Relaxed structures from a DFT study of these cases:
- MoO2Cl2 adsorbed on a full inhibitor layer of butanal (bound by butanal → C4H7O* + ½ H2; 5.9 per nm²) on bare Mo(110)
- the reaction MoO2Cl2 → MoOCl2* + O* at a full inhibitor layer of butanal (bound by butanal → C4H7O* + ½ H2; 5.9 per nm²) on bare Mo(110)
- the reaction MoO2Cl2 → MoO2Cl2* (between the inhibitors) at a full inhibitor layer of butanal (bound by butanal → C4H7O* + ½ H2; 5.9 per nm²) on bare Mo(110)
- the reaction MoO2Cl2 → MoO2Cl* + Cl* at a full inhibitor layer of butanal (bound by butanal → C4H7O* + ½ H2; 5.9 per nm²) on bare Mo(110)
- MoO2Cl2 adsorbed on a full inhibitor layer of butanal (bound by butanal → C4H7O* + ½ H2; 5.9 per nm²), less one molecule per cell, on bare Mo(110)
- the reaction MoO2Cl2 → MoOCl2* + O* at a full inhibitor layer of butanal (bound by butanal → C4H7O* + ½ H2; 5.9 per nm²), less one molecule per cell, on bare Mo(110)
- the reaction MoO2Cl2 → MoO2Cl* + Cl* at a full inhibitor layer of butanal (bound by butanal → C4H7O* + ½ H2; 5.9 per nm²), less one molecule per cell, on bare Mo(110)

They can include metastable forms and reference structures, such as a clean host or a free molecule. Learned potentials proposed many of the starting structures, and made any amorphous part.

A slab (C32Cl2H56Mo89O10), relaxed in r2SCAN+rVV10 with the first 44 atoms held:
189
Lattice="12.9631 0 0 -6.1003 11.8623 0 0 0 30" pbc="T T F"
Mo 6.482 0 6
Mo 9.15 0.539 6
Mo 11.819 1.078 6
Mo 1.525 1.618 6
Mo 4.194 2.157 6
Mo 6.863 2.696 6
Mo 9.532 3.235 6
Mo -0.762 3.774 6
Mo 1.906 4.314 6
Mo 4.575 4.853 6
Mo 7.244 5.392 6
Mo -3.05 5.931 6
Mo -0.381 6.47 6
Mo 2.288 7.01 6
Mo 4.957 7.549 6
Mo 7.625 8.088 6
Mo -2.669 8.627 6
Mo 0 9.166 6
Mo 2.669 9.706 6
Mo 5.338 10.245 6
Mo -4.957 10.784 6
Mo -2.288 11.323 6
Mo 0 0 8.223
Mo 2.669 0.539 8.223
Mo 5.338 1.078 8.223
Mo 8.007 1.618 8.223
Mo 10.676 2.157 8.223
Mo 0.381 2.696 8.223
Mo 3.05 3.235 8.223
Mo 5.719 3.774 8.223
Mo 8.388 4.314 8.223
Mo -1.906 4.853 8.223
Mo 0.763 5.392 8.223
Mo 3.431 5.931 8.223
Mo 6.1 6.47 8.223
Mo 8.769 7.01 8.223
Mo -1.525 7.549 8.223
Mo 1.144 8.088 8.223
Mo 3.813 8.627 8.223
Mo 6.482 9.166 8.223
Mo -3.813 9.706 8.223
Mo -1.144 10.245 8.223
Mo 1.525 10.784 8.223
Mo 4.194 11.323 8.223
Mo 1.518 1.587 10.442
Mo 4.175 2.169 10.427
Mo 9.543 3.227 10.38
Mo 9.897 5.912 10.414
Mo 2.293 7.026 10.44
Mo -2.648 8.616 10.443
Mo 0.004 9.189 10.405
Mo -4.959 10.767 10.421
Mo 6.471 0.001 10.452
Mo 9.129 0.519 10.49
Mo 11.821 1.063 10.465
Mo 6.872 2.693 10.497
Mo -0.75 3.768 10.47
Mo 1.898 4.306 10.48
Mo 4.602 4.856 10.492
Mo 7.249 5.391 10.497
Mo -0.374 6.461 10.475
Mo 4.962 7.556 10.494
Mo 7.639 8.096 10.462
Mo 2.676 9.723 10.469
Mo 5.324 10.234 10.461
Mo -2.305 11.324 10.453
Mo 10.632 2.149 12.518
Mo -1.51 7.536 12.51
Mo -0.024 0.079 12.626
Mo 2.676 0.526 12.573
Mo 7.958 1.757 12.618
Mo 2.96 3.162 12.579
Mo -1.918 4.763 12.617
Mo 3.421 5.935 12.61
Mo 8.826 6.996 12.633
Mo 1.144 8.039 12.61
Mo 6.548 9.101 12.648
Mo -1.151 10.207 12.573
Mo 5.28 1.106 12.663
Mo 5.576 3.819 12.707
Mo 8.525 4.314 12.67
Mo 0.77 5.444 12.692
Mo 6.266 6.547 12.707
Mo 3.773 8.563 12.706
Mo -3.82 9.64 12.681
Mo 1.518 10.731 12.675
Mo 4.23 11.361 12.748
Mo 0.408 2.67 12.769
O 7.025 0.47 14.034
O 3.898 4.313 14.056
O -0.391 4.351 14.127
O 6.326 5.101 14.249
O 10.424 0.953 14.283
O 3.633 7.19 14.321
O -3.836 8.348 14.344
O 2.991 10.538 14.285
C 11.615 0.295 14.535
H -0.774 10.528 14.503
C -1.257 11.579 14.503
C -0.151 1.147 14.642
C 7.633 4.755 14.624
C 1.198 6.987 14.619
C 2.413 7.781 14.588
C 7.938 9.027 14.595
C 5.84 0.721 14.712
H -0.543 2.179 14.736
H 6.821 2.865 14.668
C 7.826 3.31 14.683
C 6.719 8.217 14.734
H 1.457 5.919 14.799
H -3.389 11.494 14.832
H 7.024 7.189 14.964
H 2.497 8.588 15.309
H -4.885 9.837 15.308
H 5.434 11.389 15.305
C 3.854 4.386 15.429
H -2.485 5.007 15.418
H 8.042 5.395 15.405
H -0.798 7.049 15.449
H 0.027 8.584 15.419
H 5.032 9.427 15.388
C -2.454 11.643 15.413
H 2.366 2.973 15.546
C -0.505 4.42 15.498
H 5.906 1.373 15.579
C 0.175 7.519 15.619
C 2.898 10.832 15.61
H 8.666 1.622 15.688
H 3.592 0.787 15.837
C 8.632 2.704 15.82
H 9.672 3.032 15.787
H 4.561 5.095 15.846
C 5.708 8.671 15.792
H 0.869 10.418 15.844
C 0.657 0.84 15.895
H 1.608 1.363 15.868
H -5.193 11.639 15.907
H 0.416 4.187 16.025
H 5.078 7.813 16.02
C 3.001 3.642 16.126
C -1.651 4.757 16.079
H -2.419 9.587 16.105
H 3.825 11.145 16.073
C 1.786 10.722 16.339
C -2.417 10.596 16.524
H 6.758 10.191 16.978
C 0.633 7.328 17.063
C 6.346 9.185 17.083
H -1.514 10.721 17.129
C -0.092 1.195 17.18
H -0.337 2.259 17.21
H 6.945 2.743 17.2
C 8.002 3.025 17.177
H 1.574 7.852 17.241
H -3.28 10.691 17.188
H 11.931 0.644 17.258
O 6.424 5.989 17.335
H 0.804 6.272 17.287
H 8.042 4.091 17.401
H 9.272 6.069 17.408
H 7.16 8.531 17.406
C -1.889 4.864 17.548
C 2.892 3.642 17.615
H -2.219 7.017 17.578
H -0.103 7.713 17.773
C 1.691 11.034 17.798
H 7.084 0.003 17.932
H 2.932 1.483 17.916
H 1.839 3.746 17.907
H 10.532 3.974 17.891
C -2.715 6.101 17.901
H 5.607 9.225 17.886
H 9.576 0.389 18.025
H 4.518 2.265 18.015
H 8.504 2.485 17.984
H 3.404 4.517 18.019
H 0.505 0.957 18.064
H -0.936 4.867 18.086
C 3.459 2.375 18.26
H 1.226 10.182 18.31
H 3.712 10.543 18.415
C 3.007 11.376 18.481
Mo 5.874 6.027 18.944
H -2.889 6.165 18.975
Cl 3.892 7.168 19.049
H 3.373 2.423 19.346
O 5.68 4.461 19.548
H 2.847 11.596 19.536
Cl 7.321 7.2 20.254

A slab (C32Cl2H56Mo89O10, net moment 0.5 μB), relaxed in r2SCAN+rVV10 with the first 44 atoms held:
189
Lattice="12.9631 0 0 -6.1003 11.8623 0 0 0 30" pbc="T T F"
Mo 6.482 0 6
Mo 9.15 0.539 6
Mo 11.819 1.078 6
Mo 1.525 1.618 6
Mo 4.194 2.157 6
Mo 6.863 2.696 6
Mo 9.532 3.235 6
Mo -0.762 3.774 6
Mo 1.906 4.314 6
Mo 4.575 4.853 6
Mo 7.244 5.392 6
Mo -3.05 5.931 6
Mo -0.381 6.47 6
Mo 2.288 7.01 6
Mo 4.957 7.549 6
Mo 7.625 8.088 6
Mo -2.669 8.627 6
Mo 0 9.166 6
Mo 2.669 9.706 6
Mo 5.338 10.245 6
Mo -4.957 10.784 6
Mo -2.288 11.323 6
Mo 0 0 8.223
Mo 2.669 0.539 8.223
Mo 5.338 1.078 8.223
Mo 8.007 1.618 8.223
Mo 10.676 2.157 8.223
Mo 0.381 2.696 8.223
Mo 3.05 3.235 8.223
Mo 5.719 3.774 8.223
Mo 8.388 4.314 8.223
Mo -1.906 4.853 8.223
Mo 0.763 5.392 8.223
Mo 3.431 5.931 8.223
Mo 6.1 6.47 8.223
Mo 8.769 7.01 8.223
Mo -1.525 7.549 8.223
Mo 1.144 8.088 8.223
Mo 3.813 8.627 8.223
Mo 6.482 9.166 8.223
Mo -3.813 9.706 8.223
Mo -1.144 10.245 8.223
Mo 1.525 10.784 8.223
Mo 4.194 11.323 8.223
Mo 1.518 1.587 10.442
Mo 4.175 2.168 10.427
Mo 9.543 3.227 10.38
Mo 9.897 5.911 10.416
Mo 2.293 7.025 10.438
Mo -2.648 8.616 10.441
Mo 0.004 9.189 10.403
Mo -4.958 10.768 10.42
Mo 6.472 0 10.452
Mo 9.129 0.518 10.492
Mo 11.822 1.062 10.465
Mo 6.874 2.692 10.496
Mo -0.749 3.768 10.469
Mo 1.897 4.306 10.479
Mo 4.603 4.853 10.491
Mo 7.25 5.39 10.498
Mo -0.374 6.462 10.475
Mo 4.961 7.555 10.492
Mo 7.639 8.097 10.462
Mo 2.676 9.723 10.47
Mo 5.325 10.233 10.459
Mo -2.305 11.323 10.453
Mo 10.633 2.15 12.517
Mo -1.509 7.536 12.509
Mo -0.026 0.079 12.628
Mo 2.676 0.527 12.573
Mo 7.957 1.761 12.619
Mo 2.958 3.163 12.58
Mo -1.917 4.763 12.616
Mo 3.421 5.933 12.608
Mo 8.826 6.997 12.632
Mo 1.144 8.041 12.608
Mo 6.547 9.104 12.645
Mo -1.151 10.205 12.572
Mo 5.279 1.103 12.662
Mo 5.575 3.816 12.702
Mo 8.528 4.313 12.674
Mo 0.771 5.445 12.693
Mo 6.267 6.55 12.707
Mo 3.779 8.563 12.701
Mo -3.821 9.641 12.682
Mo 1.516 10.729 12.678
Mo 0.408 2.671 12.769
Mo 4.231 11.359 12.751
O 7.019 0.473 14.031
O 3.903 4.316 14.052
O -0.392 4.354 14.125
O 6.338 5.096 14.235
O 10.422 0.958 14.28
O 3.636 7.191 14.315
O -3.838 8.347 14.343
O 2.985 10.546 14.287
C 11.613 0.3 14.536
H -0.772 10.526 14.502
C -1.258 11.576 14.504
C -0.152 1.151 14.641
C 7.637 4.752 14.632
C 1.203 6.989 14.617
C 2.417 7.782 14.586
C 7.937 9.026 14.595
C 5.837 0.72 14.713
H -0.543 2.184 14.737
H 6.826 2.863 14.665
C 7.831 3.308 14.688
C 6.716 8.221 14.731
H 1.461 5.92 14.795
H -3.389 11.485 14.836
H 7.015 7.191 14.964
H 2.504 8.588 15.309
H -4.884 9.835 15.309
H 5.431 11.396 15.308
C 3.863 4.39 15.427
H -2.487 5.003 15.419
H 8.035 5.395 15.415
H -0.795 7.049 15.446
H 0.032 8.584 15.423
H 5.03 9.436 15.38
C -2.454 11.635 15.416
H 2.367 2.986 15.548
C -0.505 4.422 15.497
H 5.901 1.374 15.578
C 0.179 7.518 15.619
C 2.893 10.838 15.613
H 8.659 1.616 15.695
H 3.59 0.778 15.842
C 8.633 2.698 15.827
H 9.676 3.018 15.794
H 4.576 5.095 15.842
C 5.705 8.68 15.787
C 0.659 0.841 15.891
H 1.613 1.36 15.86
H 0.865 10.42 15.85
H -5.197 11.639 15.903
H 0.417 4.191 16.023
H 5.075 7.823 16.019
C 3.006 3.653 16.125
C -1.652 4.755 16.079
H -2.412 9.578 16.106
H 3.821 11.15 16.074
C 1.783 10.725 16.343
C -2.412 10.587 16.526
H 6.754 10.201 16.973
C 0.636 7.32 17.062
C 6.345 9.194 17.077
H -1.51 10.713 17.13
C -0.083 1.2 17.178
H -0.309 2.268 17.217
H 6.946 2.754 17.207
C 8.006 3.024 17.183
H 1.58 7.837 17.242
H -3.275 10.679 17.191
H 11.93 0.666 17.253
O 6.427 5.985 17.266
H 0.803 6.263 17.282
H 8.055 4.09 17.407
H 9.271 6.067 17.414
H 7.159 8.54 17.396
C -1.889 4.861 17.549
C 2.9 3.657 17.614
H -2.218 7.014 17.58
H -0.098 7.704 17.773
C 1.693 11.029 17.805
H 2.923 1.499 17.924
H 1.849 3.77 17.908
H 10.531 3.971 17.891
C -2.715 6.098 17.904
H 5.608 9.228 17.882
H 0.982 11.855 17.946
H 9.574 0.39 18.029
H 4.517 2.269 18.011
H 8.503 2.48 17.989
H 3.42 4.53 18.016
H 0.509 0.945 18.06
H -0.936 4.863 18.086
C 3.461 2.388 18.261
H 1.234 10.172 18.314
H 3.716 10.544 18.416
C 3.01 11.374 18.484
Mo 5.895 6.004 18.888
H -2.887 6.163 18.978
Cl 3.916 7.17 19.032
H 3.383 2.443 19.347
O 5.711 4.44 19.515
H 2.851 11.592 19.54
Cl 7.328 7.223 20.193

A slab (C32Cl2H56Mo89O10), relaxed in r2SCAN+rVV10 with the first 44 atoms held:
189
Lattice="12.9631 0 0 -6.1003 11.8623 0 0 0 30" pbc="T T F"
Mo 6.482 0 6
Mo 9.15 0.539 6
Mo 11.819 1.078 6
Mo 1.525 1.618 6
Mo 4.194 2.157 6
Mo 6.863 2.696 6
Mo 9.532 3.235 6
Mo -0.762 3.774 6
Mo 1.906 4.314 6
Mo 4.575 4.853 6
Mo 7.244 5.392 6
Mo -3.05 5.931 6
Mo -0.381 6.47 6
Mo 2.288 7.01 6
Mo 4.957 7.549 6
Mo 7.625 8.088 6
Mo -2.669 8.627 6
Mo 0 9.166 6
Mo 2.669 9.706 6
Mo 5.338 10.245 6
Mo -4.957 10.784 6
Mo -2.288 11.323 6
Mo 0 0 8.223
Mo 2.669 0.539 8.223
Mo 5.338 1.078 8.223
Mo 8.007 1.618 8.223
Mo 10.676 2.157 8.223
Mo 0.381 2.696 8.223
Mo 3.05 3.235 8.223
Mo 5.719 3.774 8.223
Mo 8.388 4.314 8.223
Mo -1.906 4.853 8.223
Mo 0.763 5.392 8.223
Mo 3.431 5.931 8.223
Mo 6.1 6.47 8.223
Mo 8.769 7.01 8.223
Mo -1.525 7.549 8.223
Mo 1.144 8.088 8.223
Mo 3.813 8.627 8.223
Mo 6.482 9.166 8.223
Mo -3.813 9.706 8.223
Mo -1.144 10.245 8.223
Mo 1.525 10.784 8.223
Mo 4.194 11.323 8.223
Mo 1.516 1.582 10.441
Mo 4.177 2.17 10.43
Mo 9.549 3.232 10.375
Mo 9.908 5.922 10.44
Mo 2.287 7.028 10.435
Mo 7.636 8.101 10.424
Mo -0.002 9.183 10.419
Mo -4.957 10.751 10.43
Mo 9.129 0.516 10.489
Mo 11.825 1.054 10.473
Mo 6.869 2.69 10.493
Mo -0.75 3.77 10.482
Mo 1.895 4.298 10.468
Mo 4.59 4.851 10.49
Mo 7.237 5.397 10.465
Mo -0.38 6.455 10.499
Mo 4.96 7.551 10.48
Mo -2.654 8.624 10.464
Mo 2.67 9.723 10.466
Mo 5.332 10.234 10.466
Mo -2.297 11.322 10.457
Mo 0.371 11.86 10.452
Mo 10.627 2.188 12.508
Mo 2.67 0.533 12.572
Mo 5.271 1.087 12.65
Mo 7.961 1.75 12.604
Mo 2.95 3.147 12.58
Mo 8.455 4.265 12.621
Mo 3.421 5.895 12.592
Mo 8.803 6.928 12.571
Mo -1.493 7.618 12.579
Mo 1.156 8.025 12.644
Mo -1.171 10.202 12.617
Mo -0.035 0.089 12.652
Mo 5.573 3.825 12.716
Mo -1.953 4.754 12.711
Mo 0.797 5.436 12.677
Mo 6.296 6.529 12.666
Mo 3.81 8.571 12.669
Mo 6.532 9.089 12.652
Mo -3.831 9.679 12.662
Mo 1.522 10.717 12.678
Mo 0.417 2.673 12.76
Mo 4.223 11.333 12.752
O 7.055 0.482 14.008
O 3.865 4.3 14.084
O 10.376 0.98 14.241
O -0.283 4.337 14.171
O 6.241 5.196 14.275
O 3.783 7.186 14.254
O 2.934 10.597 14.307
C 11.569 0.321 14.516
C 2.556 7.786 14.528
C -0.212 1.202 14.635
C 7.555 4.824 14.568
Cl -2.584 6.625 14.568
C 1.361 6.96 14.645
C 7.56 9.563 14.606
H -0.81 10.581 14.632
C -1.228 11.642 14.567
C 5.887 0.776 14.691
H -0.662 2.21 14.698
H 6.74 2.928 14.677
C 7.741 3.381 14.655
H 1.663 5.903 14.786
O -4.004 9.221 14.784
C 6.566 8.537 14.89
H 3.14 0.882 15.106
H 7.004 7.555 15.093
H 7.379 10.515 15.093
H 8.043 5.467 15.298
H 2.65 8.588 15.253
H 5.368 11.426 15.29
H 4.541 9.117 15.423
H -3.105 11.035 15.357
C 3.686 0 15.473
H 6 1.447 15.534
C -0.011 4.28 15.522
C 3.898 4.452 15.452
H 0.119 8.458 15.551
C 2.841 10.915 15.623
H 8.77 1.773 15.653
H 9.585 3.303 15.748
H 1.051 4.155 15.732
H 4.238 5.434 15.749
H 1.277 0.156 15.848
C 8.596 2.842 15.786
H -0.458 6.843 15.789
C 0.448 7.44 15.767
C 0.617 1.018 15.906
H 3.226 2.546 15.87
C 5.49 8.91 15.909
H 0.84 10.386 15.925
H 1.273 1.887 15.995
H 3.756 11.293 16.061
H -1.965 4.478 16.238
C 3.545 3.489 16.298
H 5.785 9.844 16.402
C 1.754 10.754 16.38
C -0.919 4.34 16.491
H 5.216 6.867 16.539
Mo -3.611 8.739 16.633
C 4.032 0.189 16.948
O -1.949 8.874 16.935
C 5.287 7.858 16.986
H 4.675 1.054 17.101
H 11.885 1.585 17.141
C 7.936 3.08 17.145
C 1.115 7.386 17.138
C -0.237 0.89 17.169
H 6.968 2.571 17.204
H 2.033 7.977 17.167
H 7.76 4.142 17.328
H -1.551 11.17 17.33
H 6.225 11.743 17.282
H 1.371 6.356 17.4
H 3.125 0.328 17.541
Cl 8.638 6.734 17.486
O -4.467 9.916 17.506
H 4.371 8.046 17.552
H 6.121 7.843 17.689
C 3.544 3.599 17.79
C 1.7 11.077 17.84
C -0.562 4.282 17.945
H 0.443 7.778 17.903
H 7.094 0.042 17.995
H 9.582 0.452 18.023
H 8.558 2.693 17.957
H 3.465 5.762 18.004
H 0.356 1.094 18.063
H 0.522 4.383 18.056
H 5.091 5.087 18.077
H 4.142 2.777 18.2
H 2.525 3.397 18.151
H -0.817 3.298 18.352
C 4.05 4.913 18.359
H -1.169 6.337 18.35
H 1.252 10.226 18.367
H 3.751 10.608 18.378
C 3.035 11.428 18.481
H -2.362 5.126 18.799
C -1.292 5.339 18.771
H 3.995 4.903 19.449
H 2.909 11.633 19.545
H -0.924 5.35 19.798

A slab (C32H56Mo88O8), relaxed in r2SCAN+rVV10 with the first 44 atoms held:
184
Lattice="12.9631 0 0 -6.1003 11.8623 0 0 0 27.5" pbc="T T F"
Mo 6.482 0 6
Mo 9.15 0.539 6
Mo 11.819 1.078 6
Mo 1.525 1.618 6
Mo 4.194 2.157 6
Mo 6.863 2.696 6
Mo 9.532 3.235 6
Mo -0.762 3.774 6
Mo 1.906 4.314 6
Mo 4.575 4.853 6
Mo 7.244 5.392 6
Mo -3.05 5.931 6
Mo -0.381 6.47 6
Mo 2.288 7.01 6
Mo 4.957 7.549 6
Mo 7.625 8.088 6
Mo -2.669 8.627 6
Mo 0 9.166 6
Mo 2.669 9.706 6
Mo 5.338 10.245 6
Mo -4.957 10.784 6
Mo -2.288 11.323 6
Mo 0 0 8.223
Mo 2.669 0.539 8.223
Mo 5.338 1.078 8.223
Mo 8.007 1.618 8.223
Mo 10.676 2.157 8.223
Mo 0.381 2.696 8.223
Mo 3.05 3.235 8.223
Mo 5.719 3.774 8.223
Mo 8.388 4.314 8.223
Mo -1.906 4.853 8.223
Mo 0.763 5.392 8.223
Mo 3.431 5.931 8.223
Mo 6.1 6.47 8.223
Mo 8.769 7.01 8.223
Mo -1.525 7.549 8.223
Mo 1.144 8.088 8.223
Mo 3.813 8.627 8.223
Mo 6.482 9.166 8.223
Mo -3.813 9.706 8.223
Mo -1.144 10.245 8.223
Mo 1.525 10.784 8.223
Mo 4.194 11.323 8.223
Mo 1.514 1.593 10.43
Mo 4.185 2.167 10.434
Mo 9.541 3.224 10.388
Mo -0.747 3.765 10.437
Mo 1.909 4.315 10.447
Mo -0.009 9.179 10.4
Mo -4.966 10.765 10.404
Mo -2.305 11.325 10.449
Mo 9.148 0.535 10.478
Mo 11.809 1.068 10.463
Mo 6.865 2.683 10.498
Mo 4.606 4.861 10.502
Mo 7.248 5.406 10.489
Mo 9.916 5.914 10.46
Mo -0.37 6.475 10.465
Mo 2.307 7.036 10.455
Mo 4.96 7.547 10.512
Mo 7.62 8.09 10.465
Mo -2.676 8.601 10.479
Mo 2.686 9.727 10.463
Mo 5.31 10.227 10.483
Mo 0.382 11.857 10.469
Mo 10.665 2.21 12.531
Mo 0.003 0.07 12.612
Mo 2.667 0.516 12.557
Mo 7.972 1.71 12.626
Mo 2.943 3.166 12.551
Mo 8.413 4.245 12.614
Mo -1.953 4.818 12.609
Mo 0.757 5.394 12.625
Mo 3.414 5.924 12.623
Mo -1.433 7.571 12.581
Mo 1.162 8.082 12.62
Mo 6.55 9.104 12.613
Mo -3.794 9.672 12.647
Mo -1.202 10.172 12.607
Mo 1.458 10.805 12.555
Mo 5.269 1.07 12.703
Mo 0.419 2.725 12.653
Mo 5.593 3.821 12.708
Mo 6.272 6.517 12.726
Mo 8.836 6.941 12.762
Mo 3.693 8.644 12.832
Mo 4.283 11.33 12.76
O 7.113 0.4 14.085
O 3.89 4.237 14.06
O -2.398 6.337 14.122
O 10.559 0.96 14.282
O 6.253 5.084 14.315
O 3.643 7.125 14.33
H -0.522 2.448 14.423
O -3.9 8.535 14.351
C -0.04 1.406 14.534
O 3.878 10.157 14.477
H -0.589 10.435 14.527
C 11.812 0.482 14.615
C 7.577 4.769 14.605
C 1.146 7.017 14.587
C 2.424 7.732 14.581
C 7.821 9.104 14.573
C -1.147 11.441 14.588
C 5.909 0.635 14.742
C 7.867 3.343 14.699
H 1.259 5.901 14.714
C 6.696 8.187 14.715
H 6.914 2.805 14.766
H 7.103 7.165 14.805
H -3.238 11.235 15.109
H 2.005 1.309 15.23
H 8.043 5.429 15.337
H -5.109 9.952 15.256
H 2.635 11.569 15.302
C 3.839 3.886 15.385
H 2.513 8.49 15.351
H 5.683 11.598 15.406
H 4.089 2.838 15.544
C -2.286 6.006 15.452
H -0.772 7.529 15.51
C 3.175 10.653 15.52
H 5.979 1.272 15.622
C 1.009 1.478 15.648
H -1.471 5.307 15.64
C -2.269 11.39 15.606
H 9.161 1.906 15.665
C 0.292 7.617 15.705
H 0.491 8.695 15.724
C 8.811 2.928 15.815
H 9.706 3.556 15.798
H 4.9 7.909 15.863
C 5.834 8.463 15.933
H 1.039 2.521 15.984
H 5.572 9.522 15.95
H 3.769 0.501 16.108
H 3.311 5.754 16.146
H 9.128 7.185 16.21
H -2.117 9.303 16.157
C 3.516 4.714 16.373
C -3.057 6.464 16.435
C -2.074 10.283 16.638
H -5.292 11.384 16.611
C 3.1 10.16 16.764
C 0.787 0.585 16.862
H 0.462 5.935 17.071
C 0.634 7.016 17.065
H 3.639 9.266 17.058
H -1.106 10.379 17.139
H 7.268 2.34 17.23
C 8.111 3.036 17.17
H 6.801 7.022 17.243
C 6.559 8.089 17.224
H -0.176 0.788 17.337
H 7.711 4.041 17.329
H 1.688 7.182 17.307
H 7.494 8.648 17.33
H -2.859 10.319 17.398
H 1.72 11.666 17.353
H 1.571 0.76 17.603
C 3.471 4.284 17.801
C 2.296 10.857 17.816
H 3.69 3.213 17.873
C -2.876 6.061 17.864
H 0.033 7.46 17.861
H 8.79 2.802 17.994
H -1.981 5.439 17.962
H 5.943 8.305 18.102
H 2.456 4.423 18.196
H 9.243 5.437 18.179
H 1.564 10.163 18.249
H 5.476 4.922 18.33
H 9.967 0.3 18.538
H -1.98 7.932 18.528
H 4.242 6.151 18.596
C 4.45 5.08 18.666
C -2.798 7.265 18.804
H -3.722 7.845 18.762
C 3.169 11.423 18.938
H 3.758 10.632 19.41
H 8.666 0.04 19.712
H 4.381 4.791 19.717
H -2.649 6.946 19.837
